Relaxed structures from a DFT study of these cases:
- a Si vacancy with added 3 H near the interface of HfO2/SiO2 on Si0.75Ge0.25(001) strained to Si
- a Si vacancy near the interface of HfO2/SiO2 on Si0.75Ge0.25(001) strained to Si

They can include metastable forms and reference structures, such as a clean host or a free molecule. Learned potentials proposed many of the starting structures, and made any amorphous part.

A periodic cell (Ge22H7Hf33O130Si99, charge +3), relaxed in r2SCAN:
291
Lattice="10.8885 0 0 0 10.8885 0 1.0626 -0.3853 38.1647" pbc="T T T"
O 2.862 2.785 0.139
Si 4.066 3.885 0.176
Si 2.024 7.065 0.237
O 8.341 8.146 0.189
Si 9.497 9.288 0.155
Si 4.107 9.408 0.228
Si 1.607 1.77 0.291
Si 7.528 1.816 0.426
Si 9.18 3.589 0.428
Si 7.233 6.985 0.364
Ge 2.862 0.069 1.537
Si 0.281 8.161 1.481
Si 8.538 0.076 1.621
Si 5.714 2.8 1.584
Si 3.089 5.526 1.629
Ge 5.615 8.203 1.63
Ge 8.344 5.385 1.729
Ge 0.078 2.778 1.772
Si 4.335 1.399 2.894
Si 9.846 6.805 2.913
Si 1.546 9.539 2.949
Ge 7.051 9.633 2.938
Ge 1.586 4.229 2.963
Si 6.941 4.101 3.116
Si 4.353 6.825 3.09
Si 9.782 1.309 3.165
Ge 8.44 8.17 4.346
Si 5.645 0.067 4.374
Si 8.365 2.73 4.43
Ge 2.97 2.752 4.357
Si 0.218 5.517 4.436
Si 2.933 8.221 4.367
Si 0.288 -0.029 4.458
Si 5.675 5.486 4.496
Si 1.591 6.866 5.74
Si 4.308 9.575 5.747
Si 1.621 1.382 5.782
Si 7.012 1.377 5.753
Si 4.294 4.123 5.773
Si 9.753 4.108 5.767
Si 7.067 6.835 5.796
Si 9.779 9.531 5.757
Si 0.244 2.748 7.14
Si 5.691 8.219 7.131
Ge 8.403 0.009 7.151
Si 2.988 0.058 7.169
Ge 5.638 2.726 7.156
Ge 2.935 5.496 7.169
Si 8.428 5.481 7.171
Ge 0.206 8.161 7.186
Si 9.812 1.372 8.516
Si 1.555 4.119 8.532
Ge 7.038 4.112 8.539
Si 4.355 6.865 8.511
Si 7.037 9.532 8.539
Ge 1.596 9.583 8.546
Si 4.312 1.383 8.589
Si 9.732 6.813 8.596
Si 5.711 0.004 9.912
Ge 8.418 2.671 9.939
Si 2.946 2.807 9.892
Si 5.675 5.515 9.903
Si 11.106 5.461 9.943
Si 11.093 0.017 9.967
Ge 2.991 8.193 9.964
Si 8.386 8.208 9.96
Si 1.625 1.405 11.198
Si 4.244 4.255 11.248
Si 7.118 1.224 11.335
Si 9.754 4.082 11.273
Si 1.55 6.846 11.31
Si 7.008 6.844 11.288
Si 4.403 9.568 11.302
Si 9.718 9.553 11.392
H 6.309 2.168 12.129
H 5.064 3.439 12.172
Ge 3.095 0.163 12.598
Ge 11.08 2.649 12.594
Ge 8.426 5.504 12.644
Si 2.927 5.557 12.673
Si 11.154 8.229 12.702
Ge 5.667 8.157 12.767
Si 8.333 -0.088 12.886
Ge 1.645 4.034 13.895
Si 1.671 9.679 13.897
H 5.473 2.055 13.954
Si 9.723 1.354 14.09
Si 9.886 6.805 14.085
Si 4.116 6.956 14.168
Si 4.337 1.203 14.39
Ge 6.982 9.396 14.423
Si 7.324 4.587 14.547
Si 0.504 0.221 15.335
Si 2.655 2.488 15.341
Si 11.087 5.195 15.317
Si 3.159 8.747 15.443
Si 8.843 3.02 15.488
Si 5.563 5.708 15.484
O 7.229 6.254 15.527
Si 8.276 7.654 15.578
Si 5.044 10.242 15.631
O 1.5 1.429 15.794
O 10.06 4.039 15.921
H 0.959 5.879 16.381
O 3.031 3.376 16.631
O 8.226 2.197 16.735
O 11.106 10.238 16.681
O 2.318 8.572 16.849
O 5.058 5.586 16.997
H 5.359 10.559 17.05
O 8.696 7.857 17.131
Si 1.148 9.353 17.713
O 6.486 3.643 17.93
O 10.031 5.864 18.149
Si 7.825 2.751 18.228
Si 2.582 3.371 18.204
O 1.066 3.967 18.307
Si 5.311 4.684 18.348
Si 9.668 7.418 18.403
O 11.034 8.275 18.355
O 2.674 1.861 18.73
O 9.206 3.465 18.718
O 3.843 4.192 18.842
O 1.874 10.26 18.821
Si 10.495 4.477 18.886
O 7.299 1.574 19.161
O 5.968 5.581 19.495
Si 2.029 0.741 19.706
O 8.889 7.665 19.808
O 11.432 1.296 20.054
O 6.625 10.08 20.13
Si 7.476 0.56 20.419
O 10.712 4.782 20.431
O 9.087 0.313 20.499
O 2.9 0.531 21.031
Si 6.382 5.193 21.027
Si 10.337 1.044 21.201
O 7.817 4.514 21.244
Si 9.152 7.981 21.4
Hf 5.969 8.818 21.497
O 5.267 4.152 21.603
O 6.379 6.673 21.698
O 10.359 8.93 21.652
O 7.064 1.193 21.829
O 3.231 5.741 21.811
O 9.995 2.425 22.047
Hf 9.685 4.462 22.042
O 4.123 8.215 22.009
O 7.838 8.6 22.231
O 2.841 3.118 22.31
O 9.284 6.586 22.265
O 1.526 7.683 22.281
Si 3.864 4.351 22.355
O 10.943 0.255 22.48
Si 2.99 7.172 22.513
O 5.336 10.29 22.741
Hf 3.134 1.016 22.957
Hf 0.655 9.212 23.248
O 11.274 4.816 23.313
O 2.536 9.94 23.434
Hf 7.556 6.658 23.535
Hf 6.553 0.84 23.72
O 4.882 1.957 23.753
O 1.552 1.792 23.86
O 3.808 4.59 24.007
O 6.448 5.013 23.97
Hf 10.4 1.516 24.119
O 8.837 4.863 24.117
O 8.379 1.982 24.165
O 3.32 7.201 24.189
O 5.846 7.625 24.206
Hf 1.817 3.808 24.331
Hf 4.395 9.19 24.293
O 11.444 7.814 24.794
Hf 10.411 6.026 24.905
O 10.609 10.58 24.884
O 8.722 7.462 24.965
Hf 5.008 5.915 25.136
O 6.187 10.137 25.054
O 3.681 0.323 25.196
Hf 7.473 3.602 25.171
O 10.975 3.057 25.406
O 1.357 5.464 25.631
O 6.557 1.66 25.716
Hf 4.517 2.193 25.882
O 2.686 2.991 26.048
O 5.557 4.003 26.078
Hf 2.127 7.306 26.158
O 3.685 8.761 26.186
O 6.682 6.252 26.468
O 3.734 6.017 26.661
O 8.571 9.76 26.685
O 9.768 5.978 26.775
Hf 6.784 -0.267 26.922
Hf 10.491 10.407 26.936
O 1.423 0.763 27.002
Hf 8.27 7.579 26.954
O 1.245 9.102 27.016
O 7.968 3.741 27.063
Hf 2.985 10.463 27.052
O 9.895 1.441 27.177
Hf 0.907 2.702 27.304
O 4.659 0.869 27.503
O 6.475 8.782 27.71
Hf 6.481 4.902 28.043
O 1.908 6.883 28.221
O 9.942 7.928 28.185
O 7.239 1.11 28.351
O 10.361 3.892 28.361
Hf 8.847 2.476 28.522
O 2.216 3.771 28.471
O 4.877 3.639 28.596
Hf 3.345 5.458 28.634
O 7.993 6.152 28.708
Hf 9.926 5.835 28.901
O 5.193 6.364 29
O 2.738 9.697 29.007
O 10.593 10.319 29.025
Hf 11.695 8.497 29.119
Hf 5.57 1.861 29.344
O 0.901 1.848 29.506
Hf 5.748 8.299 29.538
O 7.268 3.449 29.555
O 5.375 10.442 29.795
O 3.709 1.479 30.061
Hf 2.337 2.946 30.343
O 11.04 6.923 30.276
O 9.245 1.86 30.429
O 2.88 5.099 30.532
O 7.366 8.185 30.521
Hf 10.874 0.473 30.728
Hf 3.574 10.331 30.654
O 9.51 4.642 30.897
O 4.377 8.438 31.042
O 0.911 9.346 31.033
O 5.838 2.468 31.389
Hf 7.905 3.217 31.53
O 1.927 0.839 31.763
O 1.039 3.671 31.804
Si 10.559 4.484 32.101
Si 7.69 8.395 32.086
O 3.486 3.364 32.221
O 7.061 4.905 32.231
Hf 11.14 7.844 32.257
O 9.863 0.071 32.432
O 2.369 7.194 32.417
O 9.149 7.84 32.382
O 7.43 9.943 32.461
Hf 2.491 5.167 32.584
Si 4.814 2.579 32.65
O 7.794 1.702 32.815
O 11.21 5.794 32.778
O 6.479 7.576 32.906
O 3.206 9.821 32.858
Si 8.389 0.23 33.059
Si 2.737 0.456 33.136
O 4.243 1.114 33.079
O 4.705 5.922 33.096
Hf 4.041 7.935 33.083
O 9.751 3.564 33.216
Si 6.353 5.924 33.224
O 5.43 3.308 33.986
O 11.211 8.692 34.076
O 1.919 0.763 34.47
O 2.407 5.161 34.571
O 8.251 0.035 34.696
O 7.17 5.828 34.652
Si 9.969 3.417 34.854
O 3.409 7.591 34.977
O 11.494 2.875 35.232
O 8.796 2.487 35.448
O 9.628 4.89 35.43
O 9.26 7.454 35.42
O 3.482 2.535 35.52
Si 5.106 2.786 35.493
Si 10.766 8.112 35.487
Si 1.947 1.959 35.556
Si 8.483 6.043 35.575
Si 2.43 6.426 35.558
Si 7.797 1.222 35.675
O 6.187 1.563 35.684
O 11.824 6.968 35.927
O 10.808 9.209 36.747
O 5.442 3.792 36.76
O 1.85 1.28 37.048
O 2.861 5.845 37.047
O 7.877 5.975 37.106
O 8.109 0.742 37.201
H 5.821 9.598 37.194
H 10.796 3.692 37.321
O 4.06 7.914 37.971

A periodic cell (Ge22H7Hf33O130Si99, charge +1), relaxed in r2SCAN:
291
Lattice="10.8885 0 0 0 10.8885 0 1.0626 -0.3853 38.1647" pbc="T T T"
O 2.827 2.772 0.093
O 8.298 8.139 0.141
Si 4.034 3.869 0.204
Si 9.464 9.273 0.182
Si 1.579 1.754 0.312
Si 1.986 7.058 0.273
Si 4.059 9.394 0.261
Si 7.193 6.98 0.385
Si 7.491 1.803 0.464
Si 9.133 3.575 0.468
Ge 2.815 0.06 1.531
Si 0.232 8.14 1.483
Si 8.503 0.055 1.621
Si 5.665 2.778 1.587
Si 3.054 5.509 1.627
Ge 5.574 8.183 1.618
Ge 8.29 5.388 1.724
Ge 0.05 2.756 1.758
Si 4.281 1.385 2.915
Si 9.796 6.793 2.938
Ge 7.005 9.618 2.948
Ge 1.541 4.216 2.978
Si 1.503 9.524 2.95
Si 6.897 4.088 3.115
Si 4.317 6.809 3.092
Si 9.749 1.294 3.162
Ge 2.913 2.738 4.348
Ge 8.389 8.162 4.334
Si 5.601 0.053 4.355
Si 8.324 2.713 4.414
Si 0.18 5.508 4.424
Si 2.892 8.203 4.353
Si 5.63 5.467 4.494
Si 0.242 10.842 4.457
Si 6.965 1.365 5.744
Si 1.546 6.856 5.737
Si 4.265 9.564 5.731
Si 1.564 1.37 5.788
Si 4.238 4.107 5.771
Si 9.708 4.096 5.757
Si 7.025 6.822 5.791
Si 9.726 9.519 5.76
Si 2.947 0.043 7.149
Ge 8.347 0.001 7.145
Ge 5.595 2.716 7.137
Si 11.058 2.729 7.143
Si 5.64 8.205 7.109
Ge 2.878 5.481 7.153
Si 8.39 5.472 7.158
Ge 11.05 8.148 7.169
Si 9.716 1.374 8.541
Si 1.497 4.098 8.519
Ge 6.979 4.122 8.524
Si 4.291 6.865 8.486
Si 6.999 9.495 8.526
Ge 1.546 9.579 8.528
Si 4.279 1.361 8.568
Si 9.703 6.792 8.59
Si 5.667 -0.035 9.891
Si 11.041 0.011 9.939
Si 2.906 2.79 9.857
Si 5.619 5.541 9.874
Ge 2.926 8.174 9.949
Ge 8.305 2.693 9.976
Si 11.059 5.431 9.953
Si 8.354 8.177 9.954
Si 1.577 1.394 11.159
Si 4.211 4.239 11.195
Si 7.019 1.196 11.346
Si 9.672 4.093 11.298
Si 1.517 6.808 11.318
Si 6.975 6.82 11.291
Si 4.354 9.534 11.281
Si 9.709 9.524 11.364
H 5.098 3.408 12.03
H 6.038 1.83 12.29
Ge 3.01 0.134 12.569
Ge 11.055 2.651 12.571
Ge 8.288 5.433 12.731
Si 2.956 5.56 12.679
Si 11.079 8.158 12.714
Si 8.359 -0.057 12.817
Ge 5.676 8.185 12.77
H 6.12 3.134 13.8
Ge 1.579 4.08 13.865
Si 1.669 9.569 13.875
Si 9.771 1.314 14.085
Si 9.72 6.806 14.1
Si 4.37 1.273 14.162
Si 4.238 6.88 14.182
Si 7.06 4.151 14.366
Ge 7.027 9.524 14.356
Si 2.678 2.524 15.239
Si 0.575 0.167 15.305
Si 10.97 5.208 15.275
Si 8.789 2.96 15.427
Si 3.248 8.713 15.389
Si 5.838 5.797 15.537
Si 5.019 10.357 15.484
O 1.601 1.38 15.691
Si 8.255 7.853 15.666
O 9.945 4.051 15.875
O 7.005 6.857 15.959
H 0.867 5.863 16.342
O 3.053 3.329 16.587
O 8.255 2.151 16.736
O 11.229 10.243 16.709
O 2.454 8.591 16.843
H 5.331 -0.155 16.892
O 5.072 5.464 16.929
O 8.93 8.097 17.136
Si 1.286 9.35 17.71
O 6.497 3.58 17.973
Si 2.595 3.375 18.147
Si 7.864 2.732 18.205
O 10.05 5.916 18.15
O 1.076 3.981 18.26
Si 5.321 4.649 18.301
Si 9.792 7.499 18.391
O 11.217 8.263 18.419
O 2.68 1.882 18.725
O 9.224 3.493 18.697
O 3.844 4.186 18.817
Si 10.512 4.506 18.839
O 1.997 10.254 18.84
O 7.394 1.554 19.177
O 5.971 5.551 19.47
Si 2.08 0.747 19.695
O 8.99 7.723 19.802
O 0.575 1.258 20.047
O 6.66 10.08 20.147
Si 7.523 0.553 20.432
O 10.737 4.775 20.4
O 9.126 0.274 20.562
O 2.945 0.571 21.038
Si 6.393 5.183 20.994
Si 10.386 1.031 21.209
O 7.835 4.523 21.256
Si 9.193 7.99 21.399
Hf 5.995 8.808 21.486
O 5.285 4.15 21.608
O 6.388 6.663 21.676
O 10.371 8.953 21.726
O 7.092 1.198 21.836
O 3.253 5.75 21.822
O 10.034 2.419 22.047
Hf 9.72 4.464 22.008
O 4.144 8.225 22.03
O 7.857 8.579 22.223
O 2.853 3.133 22.328
O 9.32 6.583 22.252
O 1.547 7.691 22.304
Si 3.886 4.359 22.358
O 11.023 0.273 22.494
Si 3.011 7.18 22.526
O 5.378 10.282 22.745
Hf 3.155 1.028 22.959
O 11.294 4.812 23.311
Hf 0.689 9.226 23.279
O 2.577 9.949 23.446
Hf 7.58 6.641 23.505
Hf 6.577 0.841 23.719
O 4.905 1.958 23.755
O 1.586 1.803 23.889
O 3.834 4.597 24.013
O 6.469 5.009 23.978
Hf 10.43 1.53 24.118
O 8.86 4.861 24.112
O 8.407 1.982 24.171
O 3.343 7.205 24.201
O 5.874 7.617 24.199
Hf 1.843 3.819 24.337
Hf 4.429 9.19 24.293
O 11.461 7.82 24.815
Hf 10.428 6.027 24.9
O 10.629 10.592 24.89
O 8.73 7.451 24.955
Hf 5.035 5.92 25.142
O 6.213 10.137 25.06
O 3.711 0.33 25.213
Hf 7.5 3.604 25.172
O 10.995 3.065 25.415
O 1.376 5.472 25.632
O 6.58 1.663 25.718
Hf 4.54 2.195 25.889
O 2.712 3 26.059
O 5.584 4.006 26.085
Hf 2.15 7.309 26.168
O 3.709 8.765 26.192
O 6.695 6.263 26.479
O 3.755 6.017 26.666
O 8.595 9.761 26.686
O 9.784 5.983 26.771
Hf 6.81 -0.259 26.927
Hf 8.29 7.579 26.948
Hf 10.513 10.412 26.944
O 1.446 0.766 27.005
O 1.27 9.109 27.025
O 7.99 3.748 27.065
Hf 3.01 10.466 27.062
O 9.916 1.444 27.188
Hf 0.928 2.705 27.313
O 4.684 0.875 27.512
O 6.49 8.796 27.717
Hf 6.5 4.904 28.046
O 1.935 6.892 28.229
O 9.963 7.932 28.183
O 7.26 1.118 28.357
O 10.381 3.901 28.362
Hf 8.867 2.484 28.533
O 2.231 3.777 28.476
O 4.895 3.648 28.599
Hf 3.367 5.459 28.645
O 8.013 6.159 28.706
Hf 9.944 5.841 28.908
O 5.213 6.37 29.005
O 2.758 9.708 29.021
O 10.609 10.322 29.029
Hf 0.824 8.5 29.131
Hf 5.588 1.868 29.356
O 0.913 1.853 29.503
Hf 5.755 8.308 29.544
O 7.285 3.456 29.558
O 5.398 10.462 29.811
O 3.72 1.491 30.055
O 11.058 6.924 30.274
O 9.266 1.87 30.432
Hf 2.346 2.952 30.352
O 2.896 5.098 30.535
O 7.371 8.185 30.523
Hf 10.886 0.477 30.737
Hf 3.596 10.346 30.67
O 9.521 4.654 30.891
O 4.389 8.451 31.044
O 0.908 9.349 31.041
O 5.839 2.489 31.392
Hf 7.915 3.228 31.544
O 1.935 0.843 31.756
O 1.04 3.676 31.803
Si 10.562 4.491 32.105
Si 7.695 8.39 32.091
O 3.485 3.365 32.226
O 7.058 4.914 32.222
Hf 11.146 7.853 32.284
O 9.866 0.077 32.43
O 2.375 7.199 32.414
O 9.155 7.83 32.367
O 7.442 9.939 32.459
Hf 2.496 5.17 32.602
Si 4.817 2.587 32.662
O 7.792 1.694 32.79
O 11.216 5.799 32.778
O 6.481 7.577 32.908
O 3.202 9.824 32.856
Si 8.392 0.231 33.066
Si 2.737 0.461 33.14
O 4.249 1.107 33.05
O 4.705 5.927 33.09
Hf 4.039 7.937 33.105
O 9.74 3.571 33.206
Si 6.354 5.923 33.232
O 5.426 3.311 33.996
O 11.189 8.705 34.084
O 1.909 0.766 34.46
O 2.416 5.169 34.571
O 7.165 5.822 34.65
O 8.244 0.044 34.694
Si 9.959 3.419 34.861
O 3.4 7.587 34.972
O 11.486 2.873 35.21
O 8.773 2.49 35.417
O 9.62 4.896 35.415
O 9.243 7.453 35.398
O 3.469 2.531 35.487
Si 5.095 2.786 35.514
Si 10.744 8.119 35.505
Si 1.936 1.952 35.569
Si 8.471 6.043 35.596
Si 2.42 6.425 35.581
Si 7.786 1.222 35.693
O 6.174 1.555 35.665
O 11.805 6.96 35.89
O 5.426 3.783 36.772
O 10.795 9.199 36.759
O 1.835 1.265 37.04
O 2.832 5.847 37.057
O 7.856 5.968 37.105
O 8.104 0.751 37.203
H 5.775 9.584 37.223
H 10.711 3.64 37.328
O 4.007 7.909 37.967

A periodic cell (Ge22H7Hf33O130Si99, charge +1), relaxed in r2SCAN:
291
Lattice="10.8885 0 0 0 10.8885 0 1.0626 -0.3853 38.1647" pbc="T T T"
O 2.852 2.775 0.096
O 8.324 8.14 0.145
Si 4.057 3.874 0.202
Si 9.486 9.278 0.181
Si 1.602 1.757 0.313
Si 2.011 7.063 0.27
Si 4.088 9.397 0.258
Si 7.217 6.983 0.386
Si 7.516 1.806 0.46
Si 9.16 3.578 0.463
Ge 2.844 0.063 1.531
Si 0.261 8.148 1.483
Si 8.528 0.061 1.623
Si 5.694 2.784 1.586
Si 3.079 5.515 1.627
Ge 5.602 8.189 1.623
Ge 8.319 5.388 1.725
Ge 0.075 2.762 1.762
Si 4.314 1.389 2.912
Si 9.825 6.797 2.935
Ge 1.569 4.22 2.978
Si 1.533 9.529 2.951
Ge 7.034 9.623 2.951
Si 6.927 4.09 3.117
Si 4.344 6.814 3.093
Si 9.776 1.298 3.164
Ge 2.948 2.744 4.347
Ge 8.42 8.164 4.337
Si 5.632 0.059 4.362
Si 8.358 2.72 4.423
Si 0.21 5.514 4.428
Si 2.922 8.209 4.358
Si 0.273 -0.041 4.457
Si 5.658 5.469 4.491
Si 1.575 6.863 5.741
Si 4.296 9.57 5.738
Si 1.601 1.376 5.783
Si 6.998 1.371 5.751
Si 4.268 4.115 5.773
Si 9.744 4.105 5.766
Si 7.051 6.822 5.787
Si 9.759 9.524 5.759
Ge 8.386 0.004 7.146
Si 0.227 2.742 7.146
Ge 5.624 2.725 7.142
Si 5.671 8.201 7.109
Si 2.975 0.052 7.156
Ge 2.912 5.49 7.164
Si 8.415 5.479 7.162
Ge 11.081 8.154 7.177
Si 9.774 1.382 8.524
Si 1.541 4.113 8.543
Ge 7.005 4.13 8.53
Si 4.321 6.872 8.502
Si 7.029 9.494 8.517
Ge 1.577 9.586 8.537
Si 4.305 1.374 8.574
Si 9.728 6.8 8.592
Si 5.704 -0.033 9.867
Ge 8.376 2.7 9.941
Si 2.955 2.803 9.896
Si 5.644 5.539 9.899
Si 11.076 0.021 9.951
Si 11.084 5.447 9.961
Ge 2.96 8.191 9.967
Si 8.38 8.185 9.958
Si 1.606 1.41 11.18
Si 7.059 1.23 11.287
Si 9.693 4.111 11.299
Si 4.225 4.275 11.254
Si 1.52 6.845 11.325
Si 7.002 6.828 11.297
Si 4.394 9.564 11.285
Si 9.709 9.554 11.37
H 6.118 2.057 12.059
H 5.115 3.544 12.198
Ge 3.08 0.171 12.587
Ge 11.063 2.659 12.581
Ge 8.274 5.41 12.749
Si 2.929 5.588 12.699
Si 11.09 8.205 12.723
Si 8.336 -0.031 12.816
Ge 5.684 8.181 12.774
Ge 1.575 4.084 13.891
Si 1.695 9.625 13.882
H 5.482 2.325 14.027
Si 9.749 1.328 14.08
Si 9.727 6.825 14.085
Si 6.941 4.036 14.222
Si 4.232 6.891 14.19
Si 4.34 1.296 14.315
Ge 7.019 9.522 14.363
Si 0.537 0.179 15.313
Si 2.62 2.52 15.3
Si 10.933 5.211 15.271
Si 8.713 2.984 15.377
Si 3.242 8.726 15.4
Si 5.843 5.735 15.487
Si 5.046 10.328 15.548
Si 8.245 7.83 15.651
O 1.509 1.414 15.76
O 9.87 4.074 15.84
O 7.019 6.794 15.901
H 0.817 5.844 16.36
O 3.009 3.361 16.619
O 8.19 2.184 16.7
O 11.183 10.216 16.692
O 2.428 8.585 16.842
O 5.088 5.422 16.895
H 5.361 10.647 16.968
O 8.892 8.081 17.134
Si 1.253 9.345 17.7
O 6.455 3.553 18.033
Si 7.839 2.72 18.193
Si 2.567 3.401 18.178
O 10.012 5.913 18.16
O 1.044 3.99 18.282
Si 5.301 4.656 18.3
Si 9.76 7.497 18.392
O 11.187 8.261 18.418
O 9.2 3.48 18.686
O 2.669 1.908 18.757
O 3.816 4.228 18.83
Si 10.474 4.504 18.845
O 1.965 10.272 18.812
O 7.412 1.508 19.142
O 5.953 5.576 19.458
Si 2.054 0.751 19.691
O 8.966 7.728 19.807
O 11.435 1.255 20.043
O 6.644 10.065 20.143
Si 7.509 0.539 20.422
O 10.699 4.772 20.407
O 9.108 0.253 20.587
O 2.913 0.553 21.035
Si 6.376 5.186 20.979
Si 10.37 1.022 21.213
O 7.815 4.519 21.245
Si 9.173 7.987 21.403
Hf 5.979 8.798 21.483
O 5.268 4.152 21.592
O 6.373 6.659 21.678
O 10.353 8.945 21.737
O 7.062 1.2 21.815
O 3.232 5.745 21.821
Hf 9.691 4.454 22.013
O 4.13 8.218 22.037
O 10.017 2.411 22.05
O 7.838 8.576 22.23
O 2.84 3.126 22.319
Si 3.871 4.354 22.349
O 9.299 6.577 22.254
O 1.531 7.686 22.307
O 11.02 0.269 22.494
Si 2.995 7.173 22.528
O 5.363 10.276 22.74
Hf 3.137 1.02 22.95
O 11.277 4.805 23.311
Hf 0.675 9.222 23.282
O 2.565 9.943 23.449
Hf 7.563 6.636 23.508
Hf 6.562 0.838 23.703
O 4.888 1.951 23.747
O 1.575 1.8 23.889
O 3.822 4.588 24.007
O 6.454 5 23.977
Hf 10.419 1.526 24.117
O 8.843 4.856 24.114
O 8.394 1.976 24.164
O 3.328 7.196 24.204
O 5.859 7.609 24.203
Hf 1.83 3.815 24.332
Hf 4.417 9.184 24.29
O 11.448 7.816 24.818
Hf 10.416 6.023 24.897
O 10.619 10.589 24.891
O 8.718 7.447 24.954
Hf 5.02 5.911 25.141
O 6.204 10.134 25.052
O 3.7 0.323 25.213
Hf 7.485 3.596 25.171
O 10.984 3.06 25.415
O 1.364 5.467 25.629
O 6.567 1.659 25.708
Hf 4.526 2.189 25.88
O 2.7 2.998 26.057
O 5.57 4 26.087
Hf 2.139 7.305 26.167
O 3.699 8.759 26.191
O 6.686 6.256 26.477
O 3.743 6.011 26.666
O 8.586 9.757 26.683
O 9.774 5.98 26.77
Hf 6.802 -0.261 26.917
Hf 8.281 7.575 26.946
Hf 10.505 10.407 26.945
O 1.439 0.763 27.006
O 1.263 9.106 27.025
O 7.98 3.743 27.063
Hf 3.003 10.462 27.06
O 9.909 1.44 27.187
Hf 0.922 2.702 27.311
O 4.674 0.875 27.51
O 6.481 8.796 27.712
Hf 6.493 4.902 28.047
O 1.925 6.887 28.228
O 9.957 7.93 28.18
O 7.251 1.116 28.349
O 10.374 3.897 28.36
Hf 8.86 2.48 28.53
O 2.225 3.775 28.476
O 4.888 3.65 28.608
Hf 3.361 5.457 28.646
O 8.006 6.156 28.707
Hf 9.939 5.839 28.905
O 5.207 6.371 29.004
O 2.753 9.703 29.02
O 10.603 10.319 29.03
Hf 0.818 8.497 29.13
Hf 5.582 1.864 29.353
O 0.91 1.851 29.505
Hf 5.753 8.309 29.542
O 7.282 3.453 29.558
O 5.392 10.46 29.809
O 3.716 1.488 30.056
O 11.051 6.923 30.274
O 9.26 1.865 30.429
Hf 2.344 2.951 30.352
O 2.891 5.098 30.537
O 7.371 8.187 30.522
Hf 10.884 0.475 30.736
Hf 3.59 10.342 30.669
O 9.521 4.649 30.893
O 4.388 8.448 31.044
O 0.909 9.347 31.04
O 5.84 2.483 31.391
Hf 7.913 3.225 31.542
O 1.934 0.841 31.759
O 1.042 3.672 31.806
Si 10.563 4.487 32.106
Si 7.696 8.392 32.089
O 3.489 3.364 32.226
O 7.062 4.912 32.225
Hf 11.148 7.85 32.282
O 9.868 0.076 32.432
O 2.377 7.196 32.414
O 9.156 7.833 32.368
O 7.443 9.94 32.461
Hf 2.497 5.168 32.603
Si 4.819 2.583 32.661
O 7.794 1.695 32.794
O 11.217 5.796 32.778
O 6.485 7.577 32.907
O 3.203 9.821 32.856
Si 8.393 0.231 33.068
Si 2.738 0.459 33.142
O 4.25 1.105 33.053
O 4.71 5.926 33.094
Hf 4.042 7.935 33.102
O 9.746 3.568 33.21
Si 6.36 5.923 33.234
O 5.432 3.306 33.994
O 11.197 8.702 34.082
O 1.917 0.765 34.465
O 2.419 5.169 34.574
O 8.25 0.043 34.696
O 7.173 5.825 34.652
Si 9.967 3.419 34.863
O 3.405 7.59 34.972
O 11.494 2.872 35.215
O 8.782 2.49 35.422
O 9.628 4.896 35.418
O 9.253 7.455 35.401
O 3.479 2.533 35.491
Si 5.105 2.786 35.514
Si 10.755 8.12 35.505
Si 1.946 1.953 35.572
Si 8.481 6.045 35.596
Si 2.428 6.426 35.581
Si 7.795 1.222 35.695
O 6.184 1.556 35.672
O 11.814 6.961 35.896
O 5.441 3.787 36.769
O 10.809 9.204 36.757
O 1.852 1.268 37.045
O 2.848 5.852 37.057
O 7.871 5.973 37.108
O 8.119 0.749 37.205
H 5.806 9.585 37.22
H 10.743 3.648 37.328
O 4.038 7.91 37.965
